Relaxed structures from a DFT study of these cases:
- the reaction Si-H* + BuSH → Si-SBu* + H2 (BuSH = butanethiol) on Si(100)-(2×1), with one H on each dimer atom
- the reaction BuSH → SBu* + H* (by S-H scission, opening one of the surface's Si-Si bonds; BuSH = butanethiol) on Si(100)-(2×1), with one H on each dimer atom
- butanethiol adsorbed on Si(100)-(2×1), with one H on each dimer atom

They can include metastable forms and reference structures, such as a clean host or a free molecule. Learned potentials proposed many of the starting structures, and made any amorphous part.

A slab (C4H34SSi56), relaxed in r2SCAN+rVV10 with the first 32 atoms held:
95
Lattice="10.8715 0 0 0 10.8715 0 0 0 32.5" pbc="T T F"
H 0.806 0.806 6.006
H 6.239 0.804 6
H 1.912 1.912 6.006
H 7.35 1.914 6
H 3.524 3.524 6.006
H 8.957 3.522 6
H 4.63 4.63 6.006
H 10.068 4.632 6
H 0.804 6.239 6
H 6.242 6.242 6.006
H 7.348 7.348 6.006
H 1.914 7.35 6
H 3.522 8.957 6
H 8.959 8.959 6.006
H 4.632 10.068 6
H 10.066 10.066 6.006
Si 0 0 6.928
Si 5.436 0 6.928
Si 2.718 2.718 6.928
Si 8.154 2.718 6.928
Si 0 5.436 6.928
Si 5.436 5.436 6.928
Si 2.718 8.154 6.928
Si 8.154 8.154 6.928
Si 4.077 1.359 8.287
Si 9.513 1.359 8.287
Si 1.359 4.077 8.287
Si 6.795 4.077 8.287
Si 4.077 6.795 8.287
Si 9.513 6.795 8.287
Si 1.359 9.513 8.287
Si 6.795 9.513 8.287
Si 8.132 0.023 9.644
Si 5.459 2.696 9.644
Si 10.849 2.74 9.643
Si 8.177 5.414 9.642
Si 2.695 5.461 9.644
Si 0.025 8.131 9.645
Si 5.411 8.177 9.643
Si 2.741 10.847 9.643
Si 1.358 1.356 10.917
Si 4.078 4.08 10.918
Si 6.793 6.795 10.916
Si 9.516 9.514 10.92
Si 6.795 1.358 11.082
Si 9.515 4.08 11.081
Si 1.362 6.798 11.087
Si 4.071 9.508 11.084
Si 2.718 2.717 12.227
Si 5.433 5.441 12.237
Si 8.152 8.154 12.228
Si 0.007 10.867 12.24
Si 8.157 2.721 12.477
Si 0.002 5.439 12.484
Si 2.717 8.153 12.499
Si 5.433 10.867 12.476
Si 9.589 1.288 13.718
Si 4.001 1.432 13.714
Si 1.437 4 13.72
Si 6.724 4.153 13.717
Si 4.156 6.721 13.74
Si 9.435 6.874 13.721
Si 6.864 9.434 13.717
Si 1.283 9.586 13.747
Si 2.215 0.515 14.944
Si 0.509 2.212 14.938
Si 4.94 3.213 14.93
Si 3.239 4.911 14.932
Si 7.65 5.941 14.938
Si 5.952 7.645 14.95
Si 10.34 8.675 14.939
Si 8.645 10.377 14.93
H 2.605 0.179 16.345
H 0.14 2.583 16.336
H 5.312 2.837 16.327
H 2.872 5.244 16.336
H 8.027 5.564 16.333
H 10.664 8.31 16.345
H 8.268 10.753 16.326
H 5.606 8.02 16.351
H 0.868 6.169 17.119
S 2.773 8.346 17.496
H 9.963 4.372 17.612
H 1.699 9.093 17.8
C 0.955 6.323 18.2
H 3.11 6.178 18.32
C 2.32 6.907 18.52
H 0.18 7.051 18.467
H 1.424 4.263 18.586
C 10.153 4.494 18.681
C 0.694 5.007 18.925
H 9.41 5.196 19.067
H 9.984 3.528 19.16
H 2.394 7.182 19.573
H 0.862 5.137 19.999

A slab (C4H34SSi56), relaxed in r2SCAN+rVV10 with the first 32 atoms held:
95
Lattice="10.8715 0 0 0 10.8715 0 0 0 32.5" pbc="T T F"
H 0.806 0.806 6.006
H 6.239 0.804 6
H 1.912 1.912 6.006
H 7.35 1.914 6
H 3.524 3.524 6.006
H 8.957 3.522 6
H 4.63 4.63 6.006
H 10.068 4.632 6
H 0.804 6.239 6
H 6.242 6.242 6.006
H 7.348 7.348 6.006
H 1.914 7.35 6
H 3.522 8.957 6
H 8.959 8.959 6.006
H 4.632 10.068 6
H 10.066 10.066 6.006
Si 0 0 6.928
Si 5.436 0 6.928
Si 2.718 2.718 6.928
Si 8.154 2.718 6.928
Si 0 5.436 6.928
Si 5.436 5.436 6.928
Si 2.718 8.154 6.928
Si 8.154 8.154 6.928
Si 4.077 1.359 8.287
Si 9.513 1.359 8.287
Si 1.359 4.077 8.287
Si 6.795 4.077 8.287
Si 4.077 6.795 8.287
Si 9.513 6.795 8.287
Si 1.359 9.513 8.287
Si 6.795 9.513 8.287
Si 8.13 0.023 9.644
Si 5.459 2.694 9.643
Si 10.849 2.741 9.644
Si 8.177 5.413 9.644
Si 2.695 5.459 9.643
Si 0.023 8.131 9.643
Si 5.412 8.178 9.644
Si 2.741 10.849 9.645
Si 1.36 1.359 10.92
Si 4.076 4.075 10.916
Si 6.795 6.796 10.917
Si 9.512 9.512 10.917
Si 6.792 1.357 11.084
Si 9.514 4.077 11.084
Si 1.36 6.797 11.084
Si 4.077 9.513 11.086
Si 2.719 2.718 12.236
Si 5.435 5.435 12.229
Si 8.154 8.155 12.234
Si 0 10.87 12.232
Si 5.434 0 12.49
Si 8.153 2.716 12.479
Si 0.002 5.438 12.483
Si 2.718 8.156 12.487
Si 9.586 1.281 13.719
Si 3.999 1.435 13.733
Si 1.436 4.004 13.726
Si 6.719 4.151 13.718
Si 4.153 6.716 13.722
Si 9.44 6.873 13.724
Si 6.872 9.437 13.73
Si 1.281 9.591 13.729
Si 2.197 0.518 14.943
Si 0.496 2.218 14.938
Si 4.935 3.226 14.945
Si 3.231 4.925 14.943
Si 7.653 5.935 14.937
Si 5.951 7.634 14.933
Si 10.363 8.663 14.948
Si 8.663 10.366 14.946
H 2.552 0.156 16.344
H 0.111 2.589 16.331
H 5.319 2.862 16.34
H 2.864 5.297 16.343
H 8.021 5.558 16.334
H 5.582 7.988 16.334
H 10.739 8.292 16.344
H 8.293 10.745 16.341
H 5.347 10.709 16.722
H 3.578 8.952 17.235
H 1.789 7.039 17.478
C 5.362 0.055 17.796
H 6.339 0.478 18.034
H 4.608 0.823 17.983
C 3.695 9.098 18.316
H 5.842 8.914 18.396
C 5.078 9.671 18.607
H 2.924 9.816 18.611
H 4.16 7.015 18.687
S 1.755 7.137 18.817
C 3.448 7.774 19.019
H 5.157 9.893 19.677
H 3.57 7.881 20.1

A slab (C4H34SSi56), relaxed in r2SCAN+rVV10 with the first 32 atoms held:
95
Lattice="10.8715 0 0 0 10.8715 0 0 0 32.5" pbc="T T F"
H 0.806 0.806 6.006
H 6.239 0.804 6
H 1.912 1.912 6.006
H 7.35 1.914 6
H 3.524 3.524 6.006
H 8.957 3.522 6
H 4.63 4.63 6.006
H 10.068 4.632 6
H 0.804 6.239 6
H 6.242 6.242 6.006
H 7.348 7.348 6.006
H 1.914 7.35 6
H 3.522 8.957 6
H 8.959 8.959 6.006
H 4.632 10.068 6
H 10.066 10.066 6.006
Si 0 0 6.928
Si 5.436 0 6.928
Si 2.718 2.718 6.928
Si 8.154 2.718 6.928
Si 0 5.436 6.928
Si 5.436 5.436 6.928
Si 2.718 8.154 6.928
Si 8.154 8.154 6.928
Si 4.077 1.359 8.287
Si 9.513 1.359 8.287
Si 1.359 4.077 8.287
Si 6.795 4.077 8.287
Si 4.077 6.795 8.287
Si 9.513 6.795 8.287
Si 1.359 9.513 8.287
Si 6.795 9.513 8.287
Si 8.131 0.021 9.644
Si 5.458 2.695 9.644
Si 10.849 2.743 9.643
Si 8.179 5.413 9.643
Si 2.693 5.459 9.644
Si 0.024 8.13 9.645
Si 5.414 8.177 9.643
Si 2.741 10.849 9.643
Si 1.36 1.362 10.916
Si 4.073 4.076 10.918
Si 6.798 6.796 10.917
Si 9.512 9.509 10.92
Si 6.795 1.358 11.081
Si 9.518 4.083 11.085
Si 1.357 6.792 11.087
Si 4.074 9.511 11.081
Si 0.001 0.002 12.227
Si 2.712 2.722 12.239
Si 5.436 5.436 12.225
Si 8.158 8.147 12.241
Si 8.157 2.721 12.474
Si 0.001 5.439 12.499
Si 2.716 8.152 12.484
Si 5.433 10.868 12.479
Si 9.589 1.288 13.714
Si 4.001 1.431 13.719
Si 1.433 4.003 13.743
Si 6.723 4.154 13.711
Si 4.156 6.717 13.72
Si 9.44 6.871 13.748
Si 6.866 9.435 13.721
Si 1.28 9.59 13.721
Si 2.211 0.505 14.937
Si 0.507 2.203 14.944
Si 4.942 3.216 14.929
Si 3.244 4.918 14.935
Si 7.642 5.935 14.946
Si 5.945 7.641 14.939
Si 10.353 8.685 14.942
Si 8.65 10.379 14.93
H 2.582 0.131 16.335
H 0.127 2.547 16.346
H 5.32 2.844 16.326
H 2.918 5.288 16.339
H 7.982 5.542 16.345
H 5.572 8.008 16.338
H 10.718 8.369 16.349
H 8.275 10.76 16.325
H 2.1 7.428 17.103
S 10.74 5.696 17.472
H 3.913 9.186 17.603
H 10.46 4.458 17.91
C 1.932 7.344 18.184
H 2.08 5.193 18.298
H 1.205 8.121 18.444
C 1.349 5.977 18.505
H 3.985 6.86 18.586
C 3.772 9.005 18.67
C 3.245 7.598 18.915
H 3.07 9.756 19.04
H 4.731 9.167 19.165
H 1.065 5.921 19.557
H 3.104 7.435 19.989

A slab (C4H34SSi56), relaxed in r2SCAN+rVV10 with the first 32 atoms held:
95
Lattice="10.8715 0 0 0 10.8715 0 0 0 32.5" pbc="T T F"
H 0.806 0.806 6.006
H 6.239 0.804 6
H 1.912 1.912 6.006
H 7.35 1.914 6
H 3.524 3.524 6.006
H 8.957 3.522 6
H 4.63 4.63 6.006
H 10.068 4.632 6
H 0.804 6.239 6
H 6.242 6.242 6.006
H 7.348 7.348 6.006
H 1.914 7.35 6
H 3.522 8.957 6
H 8.959 8.959 6.006
H 4.632 10.068 6
H 10.066 10.066 6.006
Si 0 0 6.928
Si 5.436 0 6.928
Si 2.718 2.718 6.928
Si 8.154 2.718 6.928
Si 0 5.436 6.928
Si 5.436 5.436 6.928
Si 2.718 8.154 6.928
Si 8.154 8.154 6.928
Si 4.077 1.359 8.287
Si 9.513 1.359 8.287
Si 1.359 4.077 8.287
Si 6.795 4.077 8.287
Si 4.077 6.795 8.287
Si 9.513 6.795 8.287
Si 1.359 9.513 8.287
Si 6.795 9.513 8.287
Si 8.131 0.023 9.644
Si 5.459 2.695 9.644
Si 10.849 2.741 9.643
Si 8.178 5.413 9.643
Si 2.694 5.46 9.644
Si 0.023 8.131 9.645
Si 5.412 8.177 9.643
Si 2.741 10.848 9.643
Si 1.359 1.358 10.917
Si 4.076 4.078 10.917
Si 6.795 6.795 10.916
Si 9.513 9.513 10.919
Si 6.795 1.359 11.084
Si 9.515 4.079 11.083
Si 1.359 6.795 11.086
Si 4.074 9.51 11.084
Si 0.002 0 12.235
Si 2.717 2.718 12.232
Si 5.436 5.437 12.232
Si 8.151 8.154 12.233
Si 8.157 2.72 12.481
Si 0.001 5.437 12.489
Si 2.716 8.153 12.49
Si 5.433 10.87 12.48
Si 9.591 1.287 13.723
Si 3.999 1.432 13.719
Si 1.436 3.999 13.729
Si 6.722 4.154 13.72
Si 4.155 6.717 13.728
Si 9.433 6.872 13.726
Si 6.865 9.435 13.724
Si 1.284 9.592 13.732
Si 0.51 2.208 14.947
Si 4.94 3.214 14.934
Si 3.24 4.913 14.935
Si 7.644 5.945 14.943
Si 5.94 7.648 14.95
Si 10.349 8.675 14.935
Si 8.65 10.375 14.937
Si 2.216 0.509 14.95
H 2.599 0.131 16.342
H 0.131 2.583 16.341
H 5.315 2.84 16.33
H 2.884 5.267 16.337
H 8.023 5.563 16.335
H 5.56 8.025 16.344
H 10.696 8.313 16.34
H 8.279 10.748 16.335
H 0.059 5.561 16.909
H 1.817 7.408 17.023
C 0.222 5.389 17.982
H 9.586 3.822 18.073
H 1.076 4.706 18.051
C 1.847 7.331 18.112
H 2.714 6.715 18.363
H 1.132 9.586 18.359
H 10.61 7.415 18.515
C 9.862 4.739 18.597
H 9.004 5.414 18.562
C 0.569 6.713 18.655
S 2.236 8.966 18.81
H 10.04 4.486 19.645
H 0.668 6.573 19.736

A slab (C4H34SSi56), relaxed in r2SCAN+rVV10 with the first 32 atoms held:
95
Lattice="10.8715 0 0 0 10.8715 0 0 0 32.5" pbc="T T F"
H 0.806 0.806 6.006
H 6.239 0.804 6
H 1.912 1.912 6.006
H 7.35 1.914 6
H 3.524 3.524 6.006
H 8.957 3.522 6
H 4.63 4.63 6.006
H 10.068 4.632 6
H 0.804 6.239 6
H 6.242 6.242 6.006
H 7.348 7.348 6.006
H 1.914 7.35 6
H 3.522 8.957 6
H 8.959 8.959 6.006
H 4.632 10.068 6
H 10.066 10.066 6.006
Si 0 0 6.928
Si 5.436 0 6.928
Si 2.718 2.718 6.928
Si 8.154 2.718 6.928
Si 0 5.436 6.928
Si 5.436 5.436 6.928
Si 2.718 8.154 6.928
Si 8.154 8.154 6.928
Si 4.077 1.359 8.287
Si 9.513 1.359 8.287
Si 1.359 4.077 8.287
Si 6.795 4.077 8.287
Si 4.077 6.795 8.287
Si 9.513 6.795 8.287
Si 1.359 9.513 8.287
Si 6.795 9.513 8.287
Si 8.131 0.026 9.644
Si 5.459 2.698 9.644
Si 10.846 2.741 9.643
Si 8.174 5.413 9.644
Si 2.697 5.46 9.644
Si 0.027 8.13 9.643
Si 5.412 8.175 9.644
Si 2.741 10.846 9.643
Si 1.357 1.355 10.913
Si 4.08 4.082 10.921
Si 6.79 6.791 10.921
Si 9.517 9.514 10.913
Si 6.796 1.364 11.084
Si 9.509 4.076 11.085
Si 1.362 6.796 11.086
Si 4.076 9.509 11.085
Si 2.716 2.716 12.22
Si 8.157 8.154 12.221
Si 0.002 10.87 12.236
Si 5.435 5.438 12.253
Si 5.437 0.001 12.475
Si 8.15 2.722 12.494
Si -0.001 5.435 12.479
Si 2.721 8.15 12.495
Si 9.59 1.283 13.727
Si 4 1.437 13.708
Si 1.436 3.998 13.711
Si 9.432 6.869 13.714
Si 6.875 9.437 13.707
Si 1.284 9.588 13.733
Si 6.716 4.154 13.75
Si 4.154 6.721 13.754
Si 2.217 0.514 14.936
Si 0.511 2.213 14.938
Si 3.218 4.914 14.947
Si 10.357 8.655 14.937
Si 8.658 10.362 14.937
Si 4.92 3.211 14.953
Si 7.651 5.954 14.956
Si 5.955 7.664 14.951
H 2.611 0.155 16.331
H 0.14 2.596 16.334
H 5.278 2.784 16.335
H 2.775 5.265 16.328
H 8.071 5.59 16.342
H 5.606 8.112 16.328
H 10.716 8.261 16.332
H 8.274 10.732 16.332
H 3.44 7.322 17.404
H 1.669 9.178 17.705
S 5.532 5.361 18.065
H 6.262 6.44 18.396
C 3.511 7.264 18.495
H 3.268 5.119 18.615
H 1.411 6.899 18.756
H 4.257 8.01 18.793
C 1.729 9.032 18.786
C 3.997 5.883 18.897
C 2.162 7.61 19.116
H 0.749 9.263 19.206
H 2.444 9.76 19.176
H 4.138 5.815 19.977
H 2.214 7.479 20.203

A slab (C4H34SSi56), relaxed in r2SCAN+rVV10 with the first 32 atoms held:
95
Lattice="10.8715 0 0 0 10.8715 0 0 0 32.5" pbc="T T F"
H 0.806 0.806 6.006
H 6.239 0.804 6
H 1.912 1.912 6.006
H 7.35 1.914 6
H 3.524 3.524 6.006
H 8.957 3.522 6
H 4.63 4.63 6.006
H 10.068 4.632 6
H 0.804 6.239 6
H 6.242 6.242 6.006
H 7.348 7.348 6.006
H 1.914 7.35 6
H 3.522 8.957 6
H 8.959 8.959 6.006
H 4.632 10.068 6
H 10.066 10.066 6.006
Si 0 0 6.928
Si 5.436 0 6.928
Si 2.718 2.718 6.928
Si 8.154 2.718 6.928
Si 0 5.436 6.928
Si 5.436 5.436 6.928
Si 2.718 8.154 6.928
Si 8.154 8.154 6.928
Si 4.077 1.359 8.287
Si 9.513 1.359 8.287
Si 1.359 4.077 8.287
Si 6.795 4.077 8.287
Si 4.077 6.795 8.287
Si 9.513 6.795 8.287
Si 1.359 9.513 8.287
Si 6.795 9.513 8.287
Si 8.131 0.023 9.644
Si 5.459 2.695 9.644
Si 10.849 2.742 9.643
Si 8.178 5.413 9.643
Si 2.694 5.46 9.644
Si 0.024 8.13 9.644
Si 5.413 8.177 9.644
Si 2.741 10.849 9.643
Si 1.359 1.359 10.916
Si 4.077 4.077 10.917
Si 6.796 6.796 10.917
Si 9.513 9.512 10.919
Si 6.794 1.358 11.084
Si 9.514 4.08 11.084
Si 1.36 6.796 11.086
Si 4.075 9.512 11.083
Si 0.001 0.001 12.232
Si 2.718 2.718 12.232
Si 5.438 5.436 12.231
Si 8.155 8.152 12.236
Si 8.155 2.719 12.48
Si 0.001 5.439 12.488
Si 2.717 8.155 12.488
Si 5.434 10.869 12.483
Si 9.589 1.286 13.72
Si 3.999 1.432 13.723
Si 1.433 3.998 13.726
Si 6.723 4.153 13.719
Si 4.157 6.72 13.725
Si 9.439 6.874 13.733
Si 6.869 9.435 13.726
Si 1.28 9.592 13.728
Si 2.205 0.513 14.943
Si 0.501 2.212 14.947
Si 4.938 3.217 14.936
Si 3.238 4.918 14.929
Si 7.652 5.935 14.947
Si 5.951 7.638 14.945
Si 10.356 8.675 14.947
Si 8.654 10.374 14.939
H 2.577 0.144 16.34
H 0.125 2.589 16.341
H 5.309 2.848 16.335
H 2.88 5.286 16.33
H 8.021 5.551 16.341
H 5.58 8.006 16.344
H 10.717 8.315 16.346
H 8.276 10.753 16.333
H 0.326 5.554 16.644
H 2.093 7.431 17.173
H 3.884 9.261 17.478
S 10.771 5.551 17.92
C 2.006 7.385 18.266
H 2.226 5.237 18.461
H 4.099 6.974 18.538
H 1.271 8.147 18.545
C 3.829 9.114 18.559
C 1.491 6.016 18.675
C 3.361 7.704 18.89
H 4.818 9.318 18.972
H 3.137 9.859 18.957
H 1.296 5.985 19.75
H 3.301 7.579 19.976

A slab (C4H32SSi56), relaxed in r2SCAN+rVV10 with the first 32 atoms held:
93
Lattice="10.8715 0 0 0 10.8715 0 0 0 32.5" pbc="T T F"
H 0.806 0.806 6.006
H 6.239 0.804 6
H 1.912 1.912 6.006
H 7.35 1.914 6
H 3.524 3.524 6.006
H 8.957 3.522 6
H 4.63 4.63 6.006
H 10.068 4.632 6
H 0.804 6.239 6
H 6.242 6.242 6.006
H 7.348 7.348 6.006
H 1.914 7.35 6
H 3.522 8.957 6
H 8.959 8.959 6.006
H 4.632 10.068 6
H 10.066 10.066 6.006
Si 0 0 6.928
Si 5.436 0 6.928
Si 2.718 2.718 6.928
Si 8.154 2.718 6.928
Si 0 5.436 6.928
Si 5.436 5.436 6.928
Si 2.718 8.154 6.928
Si 8.154 8.154 6.928
Si 4.077 1.359 8.287
Si 9.513 1.359 8.287
Si 1.359 4.077 8.287
Si 6.795 4.077 8.287
Si 4.077 6.795 8.287
Si 9.513 6.795 8.287
Si 1.359 9.513 8.287
Si 6.795 9.513 8.287
Si 8.133 0.023 9.645
Si 5.462 2.694 9.641
Si 10.848 2.74 9.645
Si 8.178 5.41 9.642
Si 2.694 5.461 9.643
Si 0.023 8.135 9.646
Si 5.412 8.176 9.644
Si 2.739 10.848 9.644
Si 1.357 1.357 10.92
Si 4.083 4.08 10.91
Si 6.796 6.792 10.914
Si 9.516 9.518 10.926
Si 6.796 1.359 11.084
Si 9.511 4.074 11.086
Si 1.358 6.798 11.084
Si 4.074 9.512 11.084
Si 2.73 2.715 12.219
Si 5.438 5.436 12.232
Si 8.158 8.145 12.229
Si 0 0.008 12.253
Si 8.15 2.719 12.491
Si -0.001 5.437 12.48
Si 2.716 8.154 12.489
Si 5.437 10.87 12.479
Si 9.579 1.29 13.749
Si 4.004 1.436 13.718
Si 1.447 4.002 13.697
Si 6.716 4.155 13.73
Si 4.152 6.714 13.724
Si 9.436 6.864 13.729
Si 6.866 9.424 13.709
Si 1.286 9.591 13.739
Si 2.213 0.521 14.94
Si 0.508 2.244 14.947
Si 4.925 3.225 14.944
Si 3.221 4.926 14.943
Si 5.942 7.642 14.94
Si 10.363 8.653 14.948
Si 8.648 10.345 14.935
Si 7.648 5.94 14.952
H 2.617 0.156 16.33
H 5.302 2.841 16.338
H 2.839 5.311 16.333
H 8.02 5.566 16.348
H 5.565 8.032 16.332
H 10.728 8.279 16.347
H 8.232 10.682 16.329
S 0.086 3.188 16.822
H 0.013 0.143 17.083
H 9.024 1.821 17.245
C 9.969 1.965 17.771
C 10.659 0.639 18.037
H 1.897 9.721 18.21
H 1.779 1.374 18.344
H 9.939 10.856 18.544
H 9.754 2.481 18.709
C 1.059 0.738 18.866
C 1.673 10.244 19.143
H 0.992 9.612 19.718
H 2.604 10.332 19.705
H 0.832 1.245 19.811

A slab (C4H34SSi56), relaxed in r2SCAN+rVV10 with the first 32 atoms held:
95
Lattice="10.8715 0 0 0 10.8715 0 0 0 32.5" pbc="T T F"
H 0.806 0.806 6.005
H 6.239 0.804 6
H 1.912 1.912 6.005
H 7.35 1.914 6
H 3.524 3.524 6.005
H 8.957 3.522 6
H 4.63 4.63 6.005
H 10.068 4.632 6
H 0.804 6.239 6
H 6.242 6.242 6.005
H 7.348 7.348 6.005
H 1.914 7.35 6
H 3.522 8.957 6
H 8.959 8.959 6.005
H 4.632 10.068 6
H 10.066 10.066 6.005
Si 0 0 6.928
Si 5.436 0 6.928
Si 2.718 2.718 6.928
Si 8.154 2.718 6.928
Si 0 5.436 6.928
Si 5.436 5.436 6.928
Si 2.718 8.154 6.928
Si 8.154 8.154 6.928
Si 4.077 1.359 8.287
Si 9.513 1.359 8.287
Si 1.359 4.077 8.287
Si 6.795 4.077 8.287
Si 4.077 6.795 8.287
Si 9.513 6.795 8.287
Si 1.359 9.513 8.287
Si 6.795 9.513 8.287
Si 8.131 0.023 9.643
Si 5.46 2.695 9.643
Si 10.848 2.741 9.644
Si 8.177 5.413 9.644
Si 2.694 5.459 9.642
Si 0.023 8.13 9.643
Si 5.413 8.177 9.643
Si 2.741 10.849 9.644
Si 1.359 1.359 10.918
Si 4.077 4.077 10.915
Si 6.795 6.796 10.918
Si 9.512 9.512 10.916
Si 6.797 1.361 11.083
Si 9.512 4.077 11.085
Si 1.357 6.792 11.083
Si 4.077 9.513 11.084
Si 2.719 2.718 12.232
Si 5.434 5.436 12.231
Si 8.155 8.154 12.234
Si -0.001 10.87 12.232
Si 5.438 0.003 12.481
Si 8.153 2.72 12.488
Si -0.001 5.434 12.488
Si 2.716 8.151 12.48
Si 9.591 1.282 13.728
Si 4.006 1.439 13.722
Si 1.438 3.999 13.727
Si 6.712 4.154 13.726
Si 4.148 6.716 13.722
Si 9.435 6.87 13.73
Si 6.871 9.44 13.723
Si 1.283 9.585 13.72
Si 2.223 0.496 14.934
Si 0.524 2.196 14.935
Si 3.225 4.928 14.948
Si 7.631 5.953 14.936
Si 5.933 7.654 14.937
Si 10.368 8.659 14.945
Si 8.664 10.361 14.943
Si 4.928 3.225 14.953
H 2.595 0.123 16.331
H 0.169 2.552 16.337
H 5.317 2.849 16.344
H 2.84 5.311 16.34
H 7.983 5.591 16.339
H 5.56 8.03 16.333
H 10.748 8.287 16.34
H 8.292 10.734 16.342
H 8.284 2.914 16.868
H 10.056 4.767 17.031
H 6.889 0.942 17.905
C 8.474 2.743 17.933
H 9.303 2.039 18.026
C 10.092 4.686 18.124
H 0.062 4.023 18.351
H 0.406 6.49 18.383
H 7.967 4.753 18.49
H 9.534 6.753 18.457
C 8.8 4.054 18.631
S 6.989 2.017 18.705
C 10.336 6.061 18.729
H 8.879 3.883 19.71
H 10.371 6.01 19.82
